Relaxed structures from a DFT study of one added water molecule (whole or as two hydroxyls) in amorphous Ga-Zn oxide (Ga:Zn = 1:5)

They can include metastable forms and reference structures, such as a clean host or a free molecule. Learned potentials proposed many of the starting structures, and made any amorphous part.

A periodic cell (Ga12H2O79Zn60), relaxed in r2SCAN:
153
Lattice="12.2873 0 0 0 12.2873 0 0 0 12.2873" pbc="T T T"
Zn 11.362 5.86 0.023
Zn 8.317 0.616 0.091
O 7.126 8.66 0.099
O 0.978 6.192 0.35
Zn 2.341 11.967 0.314
Zn 11.428 0.61 0.407
O 9.756 7.057 0.35
O 4.914 10.902 0.57
Zn 3.752 9.508 0.729
O 3.612 1.097 0.9
O 8.77 2.333 0.914
Zn 8.775 5.486 1.143
O 4.125 5.921 1.133
O 12.242 8.764 1.129
O 1.581 3.372 1.205
Zn 2.369 5.088 1.238
Zn 9.151 10.279 1.301
O 7.646 11.538 1.349
O 10.626 4.664 1.375
O 10.615 11.469 1.452
Zn 1.403 7.521 1.647
Zn 5.564 4.613 1.785
Zn 10.64 7.867 1.888
Zn 7.199 8.004 1.937
O 7.148 5.984 1.984
O 2.973 8.47 2.047
O 1.619 11.288 2.044
Zn 4.61 12.112 2.014
Zn 12.123 10.44 2.089
O 11.75 1.47 2.22
Zn 2.867 2.34 2.205
Zn 11.727 3.38 2.393
O 8.984 8.787 2.559
Zn 4.317 7.142 2.676
O 5.628 8.535 2.847
Zn 8.564 2.596 2.883
O 4.263 3.511 3.004
O 5.841 0.883 3.078
Ga 7.305 12.033 3.149
Zn 10.412 0.205 3.188
Zn 0.846 0.42 3.182
O 2.032 6.083 3.175
Zn 2.392 9.926 3.229
O 6.941 3.603 3.422
H 1.089 4.82 3.522
O 8.693 0.783 3.648
O 3.974 11.018 3.629
O 11.03 7.05 3.665
O 2.374 1.4 3.886
Ga 5.558 2.494 3.93
O 10.072 3.364 3.866
O 0.499 4.099 3.862
Zn 6.931 5.539 3.944
O 11.82 11.312 3.863
Zn 3.425 4.951 4.133
Ga 5.245 9.741 4.146
Zn 10.078 5.318 4.153
O 5.032 6.046 4.309
Zn 0.637 7.065 4.267
Zn 9.362 8.143 4.333
O 6.876 10.634 4.306
O 1.407 8.918 4.565
O 8.479 6.364 4.764
Zn 1.433 2.738 4.926
Zn 3.205 0.003 4.997
H 11.935 4.585 5.285
Zn 0.393 10.356 5.338
Ga 10.469 2.773 5.625
O 4.508 8.847 5.591
O 5.108 2.119 5.697
O 2.733 4.04 5.714
O 11.117 4.704 5.826
Zn 4.947 6.978 6.032
O 1.295 12.059 5.956
O 12.272 2.234 6.085
O 9.032 8.899 6.129
Zn 7.566 10.313 6.075
O 10.187 0.868 6.155
O 0.784 6.694 6.178
Zn 2.299 8.262 6.262
O 8.778 3.002 6.517
O 4.186 11.584 6.553
Ga 11.883 0.314 6.732
Zn 8.204 6.913 6.655
Ga 3.871 2.98 6.777
O 11.522 10.704 6.847
O 7.424 12.129 6.844
Zn 5.612 0.545 6.902
Zn 11.35 6.4 6.899
Zn 1.981 5.378 7.021
Ga 8.64 1.179 7.117
O 3.318 6.809 7.192
O 6.415 6.666 7.272
Zn 4.656 9.811 7.318
Ga 10.219 9.586 7.412
Zn 2.397 11.588 7.484
O 2.728 1.787 7.592
O 2.021 9.638 7.573
O 9.588 5.944 7.677
O 6.639 9.502 7.653
Zn 0.891 2.476 7.868
Ga 9.053 4.125 7.991
O 4.35 4.096 8.12
O 11.205 8.144 8.059
Zn 5.908 5.085 8.378
O 1.248 4.279 8.531
O 12.106 0.903 8.561
Zn 0.5 9.168 8.641
O 10.554 3.353 8.665
O 5.441 1.06 8.78
O 9.436 10.485 8.81
Zn 6.223 7.919 8.902
Zn 7.512 10.626 8.852
O 8.524 1.328 8.959
O 7.549 4.291 8.961
Zn 3.346 7.314 9.08
O 4.45 8.93 9.117
Zn 3.59 1.194 9.313
Zn 10.251 6.966 9.334
O 2.594 11.794 9.406
Zn 3.007 4.093 9.539
Zn 10.455 1.678 9.667
Zn 11.884 4.275 9.665
Ga 6.92 0.895 9.818
O 8.491 7.471 9.922
O 1.578 8.279 10.046
Zn 3.046 9.957 9.964
Zn 0.747 12.148 9.954
O 5.875 6.338 10.087
O 12.022 10.429 10.185
Zn 7.72 5.668 10.335
O 3.083 5.849 10.373
O 11.627 6.067 10.36
Ga 10.222 10.905 10.443
O 7.222 11.436 10.505
O 3.041 2.523 10.689
Zn 1.278 6.511 10.738
O 10.054 0.36 11.154
O 11.701 2.968 11.16
O 6.603 1.56 11.502
Zn 4.727 5.719 11.531
Ga 8.695 8.201 11.585
Zn 0.641 9.34 11.599
O 8.627 4.615 11.66
O 9.633 9.756 11.723
O 0.835 0.584 11.754
Zn 1.292 2.5 11.779
O 2.398 10.175 11.789
Zn 4.619 2.201 11.922
Zn 7.31 3.28 11.99
Zn 6.588 10.525 12.114
Zn 10.152 3.322 12.225
O 5.491 3.937 12.235

A periodic cell (Ga12H2O79Zn60), relaxed in HSE06:
153
Lattice="12.2873 0 0 0 12.2873 0 0 0 12.2873" pbc="T T T"
Zn 11.372 5.861 0.028
Zn 8.306 0.626 0.092
O 7.142 8.663 0.1
Zn 2.342 11.967 0.315
Zn 11.427 0.613 0.395
O 0.982 6.203 0.352
O 9.769 7.063 0.36
O 4.926 10.884 0.597
Zn 3.745 9.504 0.714
O 3.621 1.09 0.9
O 8.76 2.337 0.919
Zn 8.773 5.497 1.125
O 4.126 5.929 1.134
O 12.25 8.762 1.143
O 1.617 3.369 1.191
Zn 2.363 5.096 1.241
Zn 9.152 10.285 1.293
O 10.622 4.662 1.371
O 7.651 11.543 1.351
O 10.624 11.465 1.439
Zn 1.411 7.521 1.66
Zn 5.553 4.622 1.786
Zn 10.643 7.873 1.901
Zn 7.206 8.009 1.936
O 7.151 5.984 1.991
O 2.984 8.471 2.048
O 1.629 11.279 2.046
Zn 4.613 12.111 2.02
Zn 12.13 10.448 2.084
O 11.749 1.474 2.209
Zn 2.881 2.335 2.206
Zn 11.695 3.379 2.418
O 8.994 8.798 2.562
Zn 4.335 7.153 2.67
Zn 8.557 2.589 2.895
O 5.646 8.536 2.864
O 4.269 3.511 3.009
O 5.847 0.884 3.085
Ga 7.307 12.034 3.149
Zn 10.418 0.206 3.163
Zn 0.844 0.418 3.167
O 2.007 6.081 3.174
Zn 2.405 9.917 3.234
O 6.941 3.601 3.435
H 1.073 4.824 3.521
O 8.699 0.772 3.642
O 3.976 11.018 3.642
O 11.024 7.051 3.679
O 2.365 1.399 3.884
Ga 5.561 2.495 3.93
O 10.065 3.364 3.879
O 0.494 4.101 3.863
Zn 6.926 5.538 3.944
O 11.82 11.318 3.855
Zn 3.419 4.956 4.122
Ga 5.251 9.747 4.148
Zn 10.068 5.321 4.18
O 5.023 6.048 4.305
Zn 0.629 7.066 4.287
Zn 9.359 8.14 4.334
O 6.875 10.644 4.308
O 1.402 8.921 4.572
O 8.472 6.367 4.771
Zn 1.433 2.741 4.924
Zn 3.199 0.004 5.002
H 11.929 4.572 5.276
Zn 0.379 10.365 5.328
Ga 10.469 2.767 5.631
O 4.522 8.856 5.591
O 5.113 2.128 5.695
O 2.735 4.041 5.706
O 11.122 4.695 5.826
Zn 4.939 6.985 6.028
O 1.288 12.056 5.96
O 12.267 2.227 6.076
O 9.036 8.906 6.131
Zn 7.57 10.317 6.074
O 10.186 0.875 6.168
O 0.781 6.691 6.191
Zn 2.282 8.263 6.276
O 8.781 2.998 6.521
O 4.185 11.588 6.561
Ga 11.878 0.309 6.734
Zn 8.202 6.914 6.66
Ga 3.876 2.988 6.766
O 11.507 10.706 6.835
Zn 5.611 0.553 6.903
Zn 11.348 6.393 6.901
O 7.427 12.132 6.853
Zn 1.986 5.372 7.017
Ga 8.64 1.181 7.122
O 3.312 6.812 7.19
O 6.41 6.671 7.267
Zn 4.677 9.814 7.314
Ga 10.221 9.585 7.413
Zn 2.393 11.563 7.475
O 2.733 1.799 7.574
O 2.004 9.626 7.594
O 9.589 5.939 7.676
O 6.649 9.508 7.662
Zn 0.896 2.468 7.852
Ga 9.054 4.123 7.989
O 4.352 4.103 8.104
O 11.199 8.143 8.059
Zn 5.91 5.09 8.375
O 1.244 4.269 8.528
O 12.107 0.898 8.555
O 10.547 3.353 8.667
Zn 0.487 9.157 8.663
O 5.444 1.071 8.777
O 9.45 10.482 8.814
Zn 7.534 10.653 8.836
O 7.552 4.297 8.947
Zn 6.205 7.919 8.893
O 8.519 1.324 8.958
Zn 3.337 7.315 9.077
O 4.444 8.928 9.112
Zn 3.586 1.191 9.289
Zn 10.263 6.958 9.335
O 2.587 11.798 9.394
Zn 3.009 4.086 9.522
Zn 10.456 1.671 9.658
Zn 11.883 4.256 9.671
Ga 6.915 0.9 9.816
O 8.516 7.458 9.943
Zn 3.033 9.961 9.943
Zn 0.746 12.146 9.954
O 5.876 6.341 10.084
O 1.574 8.271 10.058
O 12.022 10.427 10.195
Zn 7.72 5.668 10.322
O 3.084 5.84 10.365
O 11.634 6.049 10.361
Ga 10.226 10.902 10.447
O 7.199 11.44 10.493
O 3.047 2.517 10.675
Zn 1.284 6.499 10.741
O 10.05 0.353 11.149
O 11.69 2.953 11.167
O 6.605 1.563 11.495
Zn 4.724 5.714 11.526
Ga 8.707 8.199 11.592
Zn 0.651 9.34 11.606
O 8.612 4.615 11.658
O 9.633 9.756 11.719
O 0.84 0.58 11.753
Zn 1.297 2.493 11.782
O 2.408 10.178 11.777
Zn 4.614 2.203 11.916
Zn 7.301 3.278 12.007
Zn 6.587 10.528 12.112
Zn 10.136 3.335 12.224
O 5.486 3.937 12.244

A periodic cell (Ga12H2O79Zn60), relaxed in r2SCAN:
153
Lattice="12.2873 0 0 0 12.2873 0 0 0 12.2873" pbc="T T T"
Zn 10.189 3.361 0.014
Zn 8.342 0.597 0.089
Zn 11.412 5.879 0.094
O 7.184 8.635 0.129
Zn 2.357 11.994 0.342
Zn 11.48 0.681 0.4
O 1.019 6.233 0.44
O 9.818 7.073 0.366
O 4.937 10.962 0.499
Zn 3.81 9.545 0.72
O 3.626 1.138 0.914
O 8.817 2.312 0.895
Zn 8.769 5.556 1.14
O 4.227 5.983 1.089
O 12.271 8.834 1.121
O 1.657 3.429 1.206
Zn 2.473 5.167 1.316
Zn 9.216 10.281 1.325
O 7.697 11.53 1.377
O 10.657 11.522 1.423
O 10.647 4.696 1.497
Zn 1.405 7.601 1.744
Zn 5.654 4.689 1.774
Zn 10.691 7.928 1.89
Zn 7.22 8.027 2.009
O 2.987 8.563 2.025
Zn 4.633 12.111 1.989
O 7.209 6.035 2.07
Zn 12.16 10.495 2.101
O 1.63 11.386 2.082
O 11.772 1.567 2.206
Zn 12.169 3.467 2.173
Zn 2.88 2.328 2.255
O 9.034 8.81 2.595
Zn 4.29 7.179 2.706
Zn 8.584 2.604 2.832
O 5.595 8.62 2.79
O 4.26 3.525 2.97
Zn 10.424 0.251 3.122
O 5.871 0.853 3.059
O 2.33 6.176 3.127
Zn 0.82 0.484 3.239
O 6.918 3.575 3.216
Zn 2.404 9.982 3.243
Ga 7.349 12.025 3.178
O 11.127 7.013 3.58
O 3.974 11.105 3.641
O 8.723 0.811 3.666
Zn 10.511 5.149 3.683
Ga 5.556 2.485 3.813
O 0.189 4.412 3.845
O 11.803 11.368 3.874
O 2.249 1.57 3.967
O 9.896 3.381 4.051
Zn 7.03 5.444 4.063
Ga 5.237 9.793 4.131
Zn 3.511 4.944 4.157
Zn 0.685 6.35 4.161
O 5.101 6.063 4.297
Zn 9.438 8.011 4.329
O 6.894 10.632 4.313
O 1.42 8.954 4.528
Zn 1.184 3.07 4.811
O 8.619 6.305 4.783
Zn 3.132 0.102 4.988
Zn 0.376 10.331 5.301
Ga 10.403 2.503 5.54
O 5.124 2.2 5.646
O 4.533 8.876 5.577
O 2.675 4.074 5.686
H 6.159 3.533 5.948
O 6.808 4.272 6.006
Zn 4.981 6.993 6.001
O 1.263 12.082 5.974
O 12.168 2.394 6.095
H 7.663 3.764 6.094
O 0.686 6.519 6.097
Zn 2.335 8.287 6.096
O 9.065 8.892 6.129
Zn 7.585 10.286 6.083
O 10.204 0.703 6.192
O 4.164 11.63 6.51
O 8.897 2.9 6.643
Zn 8.218 6.817 6.603
Ga 3.792 2.988 6.723
O 7.403 12.158 6.738
Ga 11.901 0.215 6.803
Zn 5.605 0.556 6.877
Zn 11.337 6.527 6.862
O 11.596 10.617 6.909
Zn 1.967 5.384 7.047
O 3.271 6.844 7.108
Ga 8.673 1.053 7.2
O 6.439 6.758 7.286
Zn 4.646 9.842 7.299
Ga 10.213 9.561 7.428
O 2.07 9.592 7.524
Zn 2.406 11.541 7.463
O 2.71 1.789 7.58
O 9.73 5.851 7.59
O 6.628 9.55 7.668
Zn 0.869 2.483 7.837
O 4.397 4.093 8.043
Ga 9.181 4.081 8.091
O 11.223 8.139 8.095
Zn 6.024 5.04 8.203
O 1.292 4.256 8.549
O 12.117 0.893 8.569
Zn 0.537 9.206 8.607
O 5.462 1.029 8.772
O 10.652 3.335 8.806
O 9.449 10.514 8.808
Zn 6.157 7.912 8.891
O 8.537 1.282 9.008
O 7.641 4.318 8.963
Zn 3.26 7.375 8.998
Zn 7.519 10.506 8.962
O 4.437 8.949 9.1
Zn 3.603 1.208 9.286
Zn 10.343 6.923 9.376
O 2.618 11.797 9.378
Zn 3.099 4.134 9.505
Zn 10.47 1.646 9.706
Ga 6.912 0.848 9.845
Zn 12.013 4.268 9.775
O 8.596 7.443 9.934
O 1.592 8.304 10.041
Zn 3.093 9.987 10.004
Zn 0.79 12.15 9.965
O 5.925 6.336 10.062
O 12.052 10.444 10.173
O 3.113 5.894 10.328
Zn 7.732 5.679 10.354
O 11.704 6.064 10.426
Ga 10.258 10.907 10.446
O 7.264 11.412 10.559
O 3.11 2.556 10.669
Zn 1.35 6.555 10.833
O 10.103 0.364 11.158
O 11.796 3.046 11.318
O 6.633 1.555 11.513
Zn 4.773 5.768 11.501
Ga 8.748 8.195 11.594
Zn 0.668 9.364 11.599
O 0.885 0.626 11.741
O 8.668 4.632 11.691
O 9.661 9.769 11.729
Zn 1.408 2.524 11.758
O 2.414 10.218 11.799
Zn 4.66 2.239 11.946
Zn 7.349 3.28 11.998
O 5.544 3.96 12.226
Zn 6.64 10.487 12.181

A periodic cell (Ga12H2O79Zn60), relaxed in HSE06:
153
Lattice="12.2873 0 0 0 12.2873 0 0 0 12.2873" pbc="T T T"
Zn 10.174 3.364 0.008
Zn 8.325 0.606 0.099
Zn 11.422 5.862 0.079
O 7.197 8.636 0.141
Zn 2.361 11.998 0.331
Zn 11.484 0.682 0.381
O 1.022 6.239 0.443
O 9.834 7.072 0.368
O 4.942 10.943 0.532
Zn 3.794 9.536 0.692
O 3.641 1.13 0.913
O 8.809 2.316 0.897
Zn 8.771 5.565 1.126
O 4.234 5.984 1.097
O 12.275 8.834 1.13
O 1.712 3.425 1.199
Zn 2.474 5.181 1.324
Zn 9.213 10.287 1.327
O 7.699 11.537 1.387
O 10.661 11.521 1.403
O 10.651 4.693 1.495
Zn 5.657 4.692 1.781
Zn 1.407 7.601 1.754
Zn 10.697 7.921 1.9
Zn 7.221 8.024 2.019
O 2.991 8.564 2.016
Zn 4.638 12.108 2.002
Zn 12.215 3.452 2.105
O 7.216 6.03 2.072
Zn 12.163 10.505 2.088
O 1.639 11.378 2.069
O 11.779 1.564 2.182
Zn 2.912 2.322 2.258
O 9.049 8.813 2.593
Zn 4.289 7.182 2.707
Zn 8.584 2.603 2.845
O 5.601 8.607 2.815
O 4.272 3.524 2.983
Zn 10.43 0.258 3.094
O 5.872 0.854 3.08
O 2.32 6.188 3.131
Zn 0.824 0.482 3.211
O 6.922 3.576 3.228
Zn 2.416 9.977 3.233
Ga 7.347 12.027 3.189
Zn 10.584 5.099 3.598
O 11.12 6.987 3.582
O 8.73 0.803 3.653
O 3.977 11.098 3.653
Ga 5.567 2.491 3.823
O 0.224 4.375 3.792
O 11.805 11.379 3.858
O 2.25 1.558 3.957
O 9.893 3.387 4.066
Zn 7.02 5.452 4.066
Ga 5.239 9.789 4.136
Zn 3.507 4.946 4.151
Zn 0.68 6.314 4.176
O 5.087 6.065 4.308
Zn 9.425 7.999 4.327
O 6.892 10.624 4.304
O 1.435 8.983 4.547
Zn 1.192 3.055 4.808
O 8.547 6.361 4.817
Zn 3.128 0.095 4.989
Zn 0.362 10.35 5.287
Ga 10.412 2.525 5.549
O 4.536 8.883 5.59
O 5.127 2.219 5.651
O 2.672 4.076 5.682
H 6.168 3.526 5.967
O 6.812 4.263 6.019
Zn 4.964 6.989 6.012
O 1.25 12.096 5.978
O 12.166 2.428 6.102
H 7.667 3.769 6.102
O 0.64 6.464 6.095
Zn 2.374 8.338 6.103
O 9.074 8.917 6.131
Zn 7.596 10.301 6.078
O 10.212 0.726 6.185
O 4.159 11.632 6.517
Zn 8.188 6.83 6.63
O 7.394 12.194 6.646
O 8.91 2.912 6.655
Ga 3.792 3.005 6.716
Ga 11.89 0.211 6.803
Zn 5.599 0.568 6.864
Zn 11.301 6.531 6.864
O 11.583 10.625 6.899
Zn 1.947 5.381 7.04
O 3.242 6.851 7.108
Ga 8.656 1.062 7.153
O 6.409 6.759 7.311
Zn 4.684 9.858 7.304
Ga 10.216 9.566 7.427
Zn 2.398 11.535 7.453
O 2.718 1.801 7.566
O 9.707 5.847 7.614
O 2.057 9.597 7.558
O 6.647 9.566 7.679
Zn 0.88 2.476 7.826
O 4.389 4.099 8.039
Ga 9.166 4.082 8.109
O 11.213 8.14 8.091
Zn 6.014 5.04 8.233
O 12.103 0.892 8.559
O 1.28 4.246 8.557
Zn 0.523 9.187 8.626
O 5.466 1.014 8.763
O 9.47 10.504 8.822
O 10.604 3.331 8.875
Zn 6.13 7.906 8.905
O 8.516 1.229 8.963
O 7.627 4.306 8.979
Zn 3.244 7.379 8.997
Zn 7.556 10.473 8.993
O 4.433 8.948 9.096
Zn 3.607 1.209 9.264
Zn 10.343 6.926 9.382
O 2.606 11.812 9.366
Zn 3.088 4.132 9.495
Zn 10.417 1.588 9.638
Ga 6.905 0.825 9.836
Zn 12.003 4.251 9.79
O 8.605 7.446 9.958
Zn 3.068 9.995 9.963
Zn 0.784 12.152 9.961
O 5.926 6.335 10.082
O 1.588 8.295 10.052
O 12.055 10.443 10.184
O 3.113 5.889 10.326
Zn 7.736 5.685 10.351
O 11.709 6.064 10.415
Ga 10.268 10.9 10.46
O 7.24 11.401 10.562
O 3.13 2.551 10.657
Zn 1.352 6.542 10.834
O 10.103 0.363 11.142
O 11.843 3.13 11.401
O 6.646 1.556 11.489
Zn 4.766 5.757 11.509
Ga 8.757 8.193 11.614
Zn 0.682 9.363 11.606
O 0.89 0.636 11.73
O 8.664 4.633 11.69
O 9.655 9.771 11.731
Zn 1.436 2.525 11.758
O 2.423 10.226 11.775
Zn 4.666 2.237 11.941
Zn 7.347 3.28 11.994
O 5.547 3.953 12.241
Zn 6.639 10.485 12.199
